Relaxed structures from a DFT study of N on C's site at the C core of the Lomer edge dislocation in SiC (F-43m)

They can include metastable forms and reference structures, such as a clean host or a free molecule. Learned potentials proposed many of the starting structures, and made any amorphous part.

The defect in the dipole's cell (C279NSi280, charge -1), relaxed in r2SCAN:
560
Lattice="15.3561 -15.482 -1.5404 15.3562 15.482 1.5401 0 0 12.3218" pbc="T T T"
Si 15.312 -13.82 0.001
C 13.906 -12.651 0.001
C 16.965 -12.725 0.001
Si 15.751 -9.396 0.001
Si 18.832 -9.443 0.001
Si 12.741 -9.318 0
Si 9.728 -9.199 0.001
C 20.432 -8.355 0.001
C 14.276 -8.266 0.001
C 17.315 -8.306 0.001
C 8.186 -8.194 0.001
C 11.268 -8.21 0
Si 6.648 -5.158 0.001
Si 9.728 -5.157 0
Si 12.739 -5.069 0
Si 15.738 -4.988 0.001
Si 18.825 -4.951 0.002
Si 21.966 -4.887 0.001
Si 25.116 -4.886 0
C 8.188 -4.177 0
C 5.177 -4.058 0.001
C 11.198 -4.059 0
C 14.168 -3.907 0.001
C 17.219 -3.861 0.001
C 20.343 -3.791 0.002
C 26.744 -3.788 0
C 23.542 -3.692 0.001
Si 7.04 -1.037 0
Si 9.341 -1.036 0
Si 4.178 -0.675 0.001
Si 12.204 -0.675 0
Si 1.125 -0.582 0.001
Si 15.255 -0.583 0
Si 18.355 -0.52 0.001
Si 28.732 -0.517 0.001
Si 21.544 -0.373 0.004
Si 25.538 -0.37 0.003
C 15.065 -14.904 1.541
Si 14.077 -11.564 1.542
Si 17.126 -11.631 1.542
C 18.759 -10.562 1.542
C 15.663 -10.49 1.541
C 12.675 -10.376 1.54
Si 8.187 -7.178 1.541
Si 11.274 -7.184 1.54
Si 14.291 -7.194 1.541
Si 17.329 -7.191 1.542
Si 20.437 -7.201 1.542
Si 23.542 -7.206 1.541
C 6.64 -6.177 1.541
C 9.734 -6.177 1.54
C 12.778 -6.12 1.54
C 15.789 -6.083 1.541
C 18.869 -6.076 1.542
C 21.989 -6.038 1.541
Si 8.189 -3.172 1.541
Si 5.251 -3.014 1.541
Si 11.129 -3.013 1.54
Si 14.046 -2.819 1.541
Si 17.099 -2.756 1.541
Si 20.253 -2.665 1.542
Si 26.83 -2.666 1.54
Si 23.537 -2.538 1.541
C 6.772 -2.048 1.541
C 9.605 -2.048 1.54
C 3.929 -1.758 1.541
C 12.45 -1.758 1.54
C 15.471 -1.671 1.54
C 18.567 -1.612 1.541
C 28.525 -1.609 1.541
C 21.777 -1.478 1.542
C 25.312 -1.475 1.541
Si 6.238 1.438 1.541
Si 10.146 1.435 1.54
Si 3.048 1.599 1.541
Si 13.331 1.598 1.539
Si 16.418 1.661 1.54
Si 19.435 1.756 1.541
Si 27.647 1.757 1.541
Si 22.236 2.066 1.542
Si 24.844 2.069 1.541
C 8.185 2.409 1.54
C 4.778 2.654 1.542
C 11.598 2.656 1.538
C 14.767 2.759 1.539
C 17.824 2.831 1.539
C 20.721 3.051 1.541
C 26.362 3.051 1.54
N 23.542 3.297 1.541
Si 6.623 5.944 1.541
Si 9.751 5.942 1.54
Si 12.898 6.038 1.539
Si 15.977 6.084 1.539
Si 18.987 6.161 1.541
Si 21.999 6.282 1.541
C 8.187 7.109 1.54
C 11.297 7.129 1.539
C 14.415 7.179 1.539
C 17.453 7.218 1.54
C 20.46 7.272 1.541
Si 18.994 10.411 1.541
Si 12.905 10.532 1.54
Si 15.995 10.493 1.54
C 14.514 11.624 1.54
C 17.566 11.576 1.541
Si 15.318 -13.819 3.082
C 13.917 -12.651 3.081
C 16.969 -12.725 3.082
Si 15.752 -9.396 3.082
Si 18.832 -9.443 3.082
Si 12.741 -9.32 3.081
Si 9.724 -9.213 3.08
C 20.433 -8.354 3.081
C 14.276 -8.266 3.08
C 17.315 -8.306 3.081
C 8.186 -8.202 3.077
C 11.265 -8.217 3.075
Si 6.649 -5.16 3.082
Si 9.728 -5.159 3.081
Si 12.739 -5.07 3.081
Si 15.738 -4.988 3.081
Si 18.825 -4.951 3.082
Si 21.966 -4.888 3.082
Si 25.116 -4.886 3.081
C 8.188 -4.178 3.081
C 5.178 -4.059 3.081
C 11.198 -4.059 3.081
C 14.167 -3.908 3.081
C 17.219 -3.861 3.081
C 20.343 -3.791 3.082
C 26.744 -3.788 3.08
C 23.542 -3.693 3.081
Si 7.04 -1.037 3.081
Si 9.341 -1.036 3.081
Si 4.178 -0.675 3.081
Si 12.204 -0.675 3.08
Si 1.125 -0.582 3.081
Si 15.255 -0.583 3.081
Si 18.356 -0.521 3.081
Si 28.732 -0.517 3.081
Si 21.544 -0.373 3.08
Si 25.538 -0.37 3.079
C 5.897 0.377 3.082
C 10.482 0.376 3.08
C 2.798 0.516 3.082
C 13.582 0.516 3.079
C 16.669 0.577 3.08
C 19.764 0.676 3.08
C 27.324 0.678 3.081
C 22.724 1.087 3.07
C 24.361 1.088 3.07
Si 8.188 3.58 3.08
Si 4.91 3.763 3.082
Si 11.467 3.764 3.079
Si 14.605 3.851 3.079
Si 17.65 3.915 3.081
Si 20.596 4.093 3.087
Si 26.485 4.096 3.086
Si 23.54 4.287 3.093
C 6.595 4.782 3.081
C 9.777 4.782 3.079
C 12.97 4.922 3.079
C 16.066 4.994 3.079
C 19.053 5.106 3.08
C 22.019 5.249 3.064
C 25.063 5.249 3.064
Si 11.292 8.28 3.08
Si 14.401 8.291 3.08
Si 17.44 8.286 3.08
Si 20.456 8.297 3.081
C 9.741 9.446 3.08
C 12.861 9.409 3.08
C 15.941 9.401 3.08
C 18.953 9.363 3.081
Si 14.633 12.725 3.081
Si 17.69 12.662 3.081
C 16.265 13.813 3.081
C 15.068 -14.904 4.622
Si 14.079 -11.564 4.622
Si 17.128 -11.63 4.622
C 18.76 -10.562 4.622
C 15.665 -10.489 4.622
C 12.678 -10.375 4.621
Si 8.187 -7.185 4.621
Si 11.272 -7.19 4.619
Si 14.291 -7.195 4.621
Si 17.329 -7.19 4.622
Si 20.437 -7.201 4.622
Si 23.542 -7.206 4.621
C 6.641 -6.18 4.62
C 9.733 -6.18 4.62
C 12.776 -6.123 4.619
C 15.789 -6.084 4.621
C 18.869 -6.076 4.622
C 21.989 -6.038 4.622
Si 8.189 -3.173 4.621
Si 5.251 -3.015 4.622
Si 11.129 -3.014 4.621
Si 14.046 -2.82 4.621
Si 17.099 -2.756 4.622
Si 20.254 -2.663 4.621
Si 26.829 -2.664 4.619
Si 23.538 -2.535 4.621
C 6.772 -2.049 4.621
C 9.605 -2.049 4.621
C 3.93 -1.758 4.622
C 12.45 -1.759 4.621
C 15.471 -1.671 4.621
C 18.567 -1.612 4.621
C 28.526 -1.608 4.62
C 21.778 -1.475 4.62
C 25.311 -1.472 4.619
Si 6.239 1.438 4.621
Si 10.145 1.435 4.62
Si 3.051 1.599 4.622
Si 13.328 1.598 4.62
Si 16.412 1.661 4.621
Si 19.427 1.756 4.624
Si 27.655 1.758 4.624
Si 22.243 2.081 4.628
Si 24.838 2.082 4.627
C 8.185 2.409 4.62
C 4.78 2.655 4.622
C 11.597 2.656 4.619
C 14.763 2.759 4.619
C 17.813 2.831 4.62
C 20.697 3.047 4.623
C 26.387 3.048 4.622
C 23.542 3.314 4.608
Si 6.623 5.944 4.621
Si 9.751 5.942 4.62
Si 12.898 6.038 4.619
Si 15.977 6.084 4.62
Si 18.987 6.16 4.622
Si 22.003 6.268 4.62
C 8.187 7.109 4.621
C 11.297 7.13 4.62
C 14.415 7.179 4.619
C 17.453 7.217 4.62
C 20.463 7.266 4.615
Si 18.995 10.411 4.621
Si 12.905 10.532 4.62
Si 15.995 10.493 4.621
C 14.514 11.624 4.621
C 17.566 11.576 4.621
Si 15.318 -13.819 6.161
C 13.918 -12.651 6.162
C 16.97 -12.725 6.162
Si 15.753 -9.396 6.162
Si 18.832 -9.442 6.162
Si 12.742 -9.319 6.161
Si 9.728 -9.21 6.162
C 20.433 -8.354 6.162
C 14.278 -8.265 6.162
C 17.316 -8.305 6.162
C 8.186 -8.201 6.162
C 11.269 -8.212 6.161
Si 6.649 -5.163 6.161
Si 9.727 -5.162 6.161
Si 12.737 -5.072 6.161
Si 15.737 -4.988 6.162
Si 18.825 -4.95 6.162
Si 21.966 -4.886 6.162
Si 25.116 -4.885 6.161
C 8.188 -4.179 6.161
C 5.179 -4.061 6.162
C 11.197 -4.061 6.161
C 14.166 -3.909 6.161
C 17.219 -3.861 6.162
C 20.343 -3.79 6.161
C 26.744 -3.787 6.16
C 23.542 -3.692 6.161
Si 7.04 -1.037 6.161
Si 9.341 -1.036 6.161
Si 4.179 -0.675 6.162
Si 12.204 -0.675 6.161
Si 1.127 -0.583 6.161
Si 15.253 -0.583 6.161
Si 18.354 -0.521 6.162
Si 28.734 -0.517 6.162
Si 21.545 -0.374 6.163
Si 25.536 -0.37 6.162
C 5.898 0.377 6.162
C 10.482 0.376 6.16
C 2.799 0.516 6.162
C 13.58 0.516 6.159
C 16.666 0.577 6.16
C 19.759 0.674 6.161
C 27.328 0.676 6.162
C 22.723 1.067 6.16
C 24.362 1.069 6.159
Si 8.188 3.58 6.161
Si 4.91 3.763 6.162
Si 11.466 3.764 6.159
Si 14.603 3.851 6.16
Si 17.648 3.916 6.161
Si 20.599 4.096 6.165
Si 26.483 4.099 6.164
Si 23.54 4.285 6.162
C 6.596 4.782 6.162
C 9.777 4.782 6.16
C 12.969 4.923 6.159
C 16.063 4.995 6.16
C 19.05 5.107 6.161
C 22.011 5.263 6.159
C 25.072 5.263 6.159
Si 11.292 8.28 6.16
Si 14.401 8.291 6.16
Si 17.44 8.286 6.161
Si 20.458 8.291 6.16
C 9.741 9.446 6.161
C 12.861 9.409 6.16
C 15.942 9.401 6.16
C 18.955 9.36 6.16
Si 14.633 12.725 6.161
Si 17.69 12.661 6.161
C 16.266 13.813 6.161
C 15.068 -14.904 7.702
Si 14.079 -11.564 7.701
Si 17.127 -11.631 7.702
C 18.76 -10.562 7.703
C 15.665 -10.489 7.702
C 12.678 -10.375 7.702
Si 8.187 -7.185 7.702
Si 11.272 -7.19 7.703
Si 14.291 -7.195 7.702
Si 17.329 -7.19 7.703
Si 20.437 -7.201 7.702
Si 23.542 -7.205 7.702
C 6.641 -6.18 7.703
C 9.733 -6.18 7.703
C 12.776 -6.123 7.703
C 15.789 -6.083 7.702
C 18.87 -6.075 7.703
C 21.989 -6.037 7.702
Si 8.189 -3.173 7.701
Si 5.251 -3.015 7.701
Si 11.129 -3.014 7.701
Si 14.045 -2.82 7.701
Si 17.099 -2.756 7.702
Si 20.254 -2.664 7.703
Si 26.829 -2.665 7.701
Si 23.537 -2.536 7.702
C 6.772 -2.049 7.701
C 9.605 -2.049 7.701
C 3.93 -1.758 7.701
C 12.449 -1.759 7.701
C 15.47 -1.672 7.701
C 18.566 -1.613 7.702
C 28.526 -1.609 7.701
C 21.776 -1.48 7.703
C 25.313 -1.477 7.702
Si 6.239 1.438 7.702
Si 10.145 1.435 7.7
Si 3.052 1.599 7.702
Si 13.327 1.598 7.7
Si 16.411 1.662 7.701
Si 19.428 1.757 7.702
Si 27.654 1.758 7.702
Si 22.247 2.081 7.703
Si 24.834 2.083 7.702
C 8.185 2.409 7.701
C 4.781 2.655 7.702
C 11.596 2.657 7.699
C 14.762 2.76 7.699
C 17.812 2.831 7.7
C 20.698 3.046 7.702
C 26.386 3.047 7.701
C 23.542 3.317 7.702
Si 6.624 5.944 7.702
Si 9.751 5.943 7.701
Si 12.898 6.038 7.7
Si 15.976 6.084 7.7
Si 18.986 6.161 7.702
Si 21.999 6.271 7.702
C 8.187 7.11 7.701
C 11.297 7.13 7.7
C 14.414 7.18 7.7
C 17.451 7.218 7.701
C 20.46 7.27 7.702
Si 18.996 10.408 7.702
Si 12.905 10.532 7.7
Si 15.996 10.493 7.701
C 14.514 11.624 7.701
C 17.567 11.574 7.701
Si 15.318 -13.819 9.241
C 13.917 -12.652 9.242
C 16.969 -12.725 9.242
Si 15.752 -9.396 9.242
Si 18.832 -9.443 9.243
Si 12.741 -9.32 9.241
Si 9.724 -9.213 9.243
C 20.433 -8.354 9.242
C 14.276 -8.266 9.243
C 17.315 -8.306 9.243
C 8.186 -8.202 9.246
C 11.265 -8.217 9.248
Si 6.649 -5.16 9.241
Si 9.728 -5.159 9.241
Si 12.738 -5.07 9.242
Si 15.738 -4.988 9.242
Si 18.825 -4.95 9.243
Si 21.966 -4.886 9.243
Si 25.116 -4.885 9.242
C 8.188 -4.178 9.241
C 5.178 -4.059 9.242
C 11.198 -4.059 9.241
C 14.167 -3.908 9.242
C 17.219 -3.86 9.243
C 20.343 -3.79 9.244
C 26.744 -3.787 9.242
C 23.542 -3.692 9.243
Si 7.04 -1.037 9.241
Si 9.341 -1.036 9.241
Si 4.179 -0.675 9.242
Si 12.204 -0.675 9.241
Si 1.127 -0.583 9.242
Si 15.253 -0.583 9.241
Si 18.354 -0.52 9.242
Si 28.733 -0.517 9.241
Si 21.545 -0.374 9.242
Si 25.536 -0.37 9.241
C 5.898 0.377 9.242
C 10.482 0.376 9.24
C 2.799 0.516 9.242
C 13.58 0.516 9.24
C 16.666 0.577 9.241
C 19.759 0.675 9.241
C 27.328 0.676 9.242
C 22.723 1.067 9.245
C 24.362 1.069 9.244
Si 8.188 3.58 9.241
Si 4.91 3.763 9.243
Si 11.466 3.764 9.24
Si 14.603 3.851 9.24
Si 17.648 3.916 9.24
Si 20.599 4.096 9.24
Si 26.482 4.099 9.239
Si 23.54 4.285 9.242
C 6.595 4.782 9.242
C 9.777 4.782 9.241
C 12.969 4.923 9.239
C 16.063 4.995 9.24
C 19.05 5.107 9.242
C 22.011 5.263 9.245
C 25.072 5.263 9.244
Si 11.292 8.281 9.241
Si 14.401 8.291 9.241
Si 17.44 8.286 9.242
Si 20.458 8.291 9.243
C 9.741 9.447 9.242
C 12.861 9.41 9.241
C 15.942 9.401 9.241
C 18.954 9.36 9.243
Si 14.634 12.725 9.241
Si 17.69 12.661 9.241
C 16.267 13.813 9.241
C 15.065 -14.904 10.782
Si 14.077 -11.564 10.781
Si 17.126 -11.631 10.783
C 18.759 -10.562 10.783
C 15.663 -10.49 10.783
C 12.675 -10.376 10.783
Si 8.187 -7.178 10.782
Si 11.274 -7.184 10.782
Si 14.291 -7.194 10.782
Si 17.329 -7.19 10.783
Si 20.437 -7.201 10.783
Si 23.542 -7.206 10.782
C 6.64 -6.177 10.782
C 9.734 -6.177 10.782
C 12.778 -6.12 10.782
C 15.789 -6.083 10.783
C 18.869 -6.076 10.783
C 21.989 -6.038 10.783
Si 8.189 -3.172 10.782
Si 5.251 -3.014 10.782
Si 11.129 -3.013 10.781
Si 14.046 -2.819 10.782
Si 17.099 -2.756 10.783
Si 20.254 -2.663 10.785
Si 26.829 -2.664 10.783
Si 23.537 -2.535 10.784
C 6.772 -2.048 10.782
C 9.605 -2.048 10.781
C 3.929 -1.758 10.782
C 12.45 -1.758 10.781
C 15.471 -1.671 10.782
C 18.567 -1.612 10.783
C 28.525 -1.608 10.782
C 21.778 -1.475 10.785
C 25.31 -1.472 10.785
Si 6.239 1.438 10.782
Si 10.145 1.435 10.781
Si 3.051 1.599 10.782
Si 13.328 1.598 10.78
Si 16.412 1.661 10.781
Si 19.426 1.756 10.779
Si 27.655 1.758 10.779
Si 22.243 2.081 10.777
Si 24.838 2.082 10.776
C 8.185 2.409 10.781
C 4.78 2.654 10.783
C 11.597 2.656 10.78
C 14.763 2.759 10.78
C 17.813 2.831 10.78
C 20.697 3.047 10.781
C 26.387 3.047 10.781
C 23.541 3.314 10.796
Si 6.623 5.944 10.782
Si 9.751 5.943 10.781
Si 12.898 6.038 10.78
Si 15.977 6.084 10.78
Si 18.987 6.16 10.781
Si 22.003 6.268 10.784
C 8.187 7.11 10.782
C 11.297 7.13 10.781
C 14.415 7.18 10.781
C 17.453 7.217 10.782
C 20.463 7.266 10.788
Si 18.995 10.411 10.782
Si 12.905 10.532 10.782
Si 15.995 10.493 10.782
C 14.514 11.624 10.782
C 17.566 11.576 10.782
C 5.897 0.377 12.323
C 10.482 0.376 12.321
C 2.798 0.516 12.323
C 13.582 0.516 12.32
C 16.669 0.577 12.321
C 19.764 0.676 12.322
C 27.324 0.678 12.323
C 22.723 1.087 12.335
C 24.361 1.088 12.334
Si 8.188 3.58 12.322
Si 4.91 3.763 12.323
Si 11.467 3.764 12.32
Si 14.605 3.851 12.32
Si 17.65 3.915 12.32
Si 20.596 4.093 12.317
Si 26.485 4.096 12.316
Si 23.54 4.287 12.311
C 6.595 4.782 12.323
C 9.777 4.782 12.321
C 12.97 4.923 12.32
C 16.066 4.994 12.321
C 19.053 5.106 12.323
C 22.019 5.249 12.34
C 25.063 5.249 12.34
Si 11.292 8.28 12.321
Si 14.401 8.291 12.321
Si 17.439 8.286 12.322
Si 20.456 8.297 12.323
C 9.741 9.446 12.322
C 12.861 9.409 12.321
C 15.941 9.401 12.322
C 18.953 9.363 12.322
Si 14.633 12.725 12.322
Si 17.69 12.662 12.322
C 16.266 13.813 12.322
